Relaxed point defects in MgMn2P2 (P-3m1)

Each is one defect in a periodic cell, named by the atoms that it adds and removes. Nearby atoms may have rearranged, and its site needn't be the most stable one. Unless it was free, the lattice is the bulk crystal's, which may come from another functional.

One interstitial H atom (HMg8Mn16P16, net moment 1 μB), relaxed in r2SCAN with the lattice free:
41
Lattice="-7.9238 0.0196 0.0221 -3.9271 -6.8488 -6.3876 -0.0356 -0.0054 12.8024" pbc="T T T"
P -9.844 -5.705 -4.769
P -5.87 -5.734 -4.795
Mn -7.844 -4.579 -4.038
Mn -3.894 -4.573 -4.043
Mn -5.922 -5.753 -2.323
Mn -9.917 -5.727 -2.276
P -7.892 -4.603 -1.564
P -3.952 -4.589 -1.576
Mg -9.819 -3.452 0.013
Mg -5.893 -3.438 0.014
Mg -7.862 -0.002 0.034
Mg -3.93 -0.017 -0.001
P -3.901 -2.35 1.507
P -9.838 -5.703 1.628
P -5.885 -5.726 1.621
P -7.79 -2.26 1.635
Mn -3.887 -4.585 2.348
Mn -1.918 -1.194 2.305
Mn -7.849 -4.557 2.366
Mn -5.803 -1.098 2.446
H -4.328 -0.732 3.226
Mn -3.921 -2.201 3.991
Mn -9.915 -5.707 4.103
Mn -5.913 -5.727 4.098
Mn -7.853 -2.319 4.095
P -7.904 -4.601 4.839
P -3.938 -4.511 4.81
P -1.92 -1.189 4.801
P -5.944 -1.176 4.933
Mg -5.909 -3.45 6.432
Mg -9.885 -3.417 6.422
Mg -3.943 -0.027 6.438
Mg -7.942 0 6.45
P -7.933 -2.297 8.028
P -3.962 -2.294 8.023
Mn -1.986 -1.161 8.76
Mn -5.959 -1.141 8.758
Mn -7.879 -2.316 10.494
Mn -3.917 -2.305 10.494
P -1.93 -1.17 11.23
P -5.916 -1.148 11.224
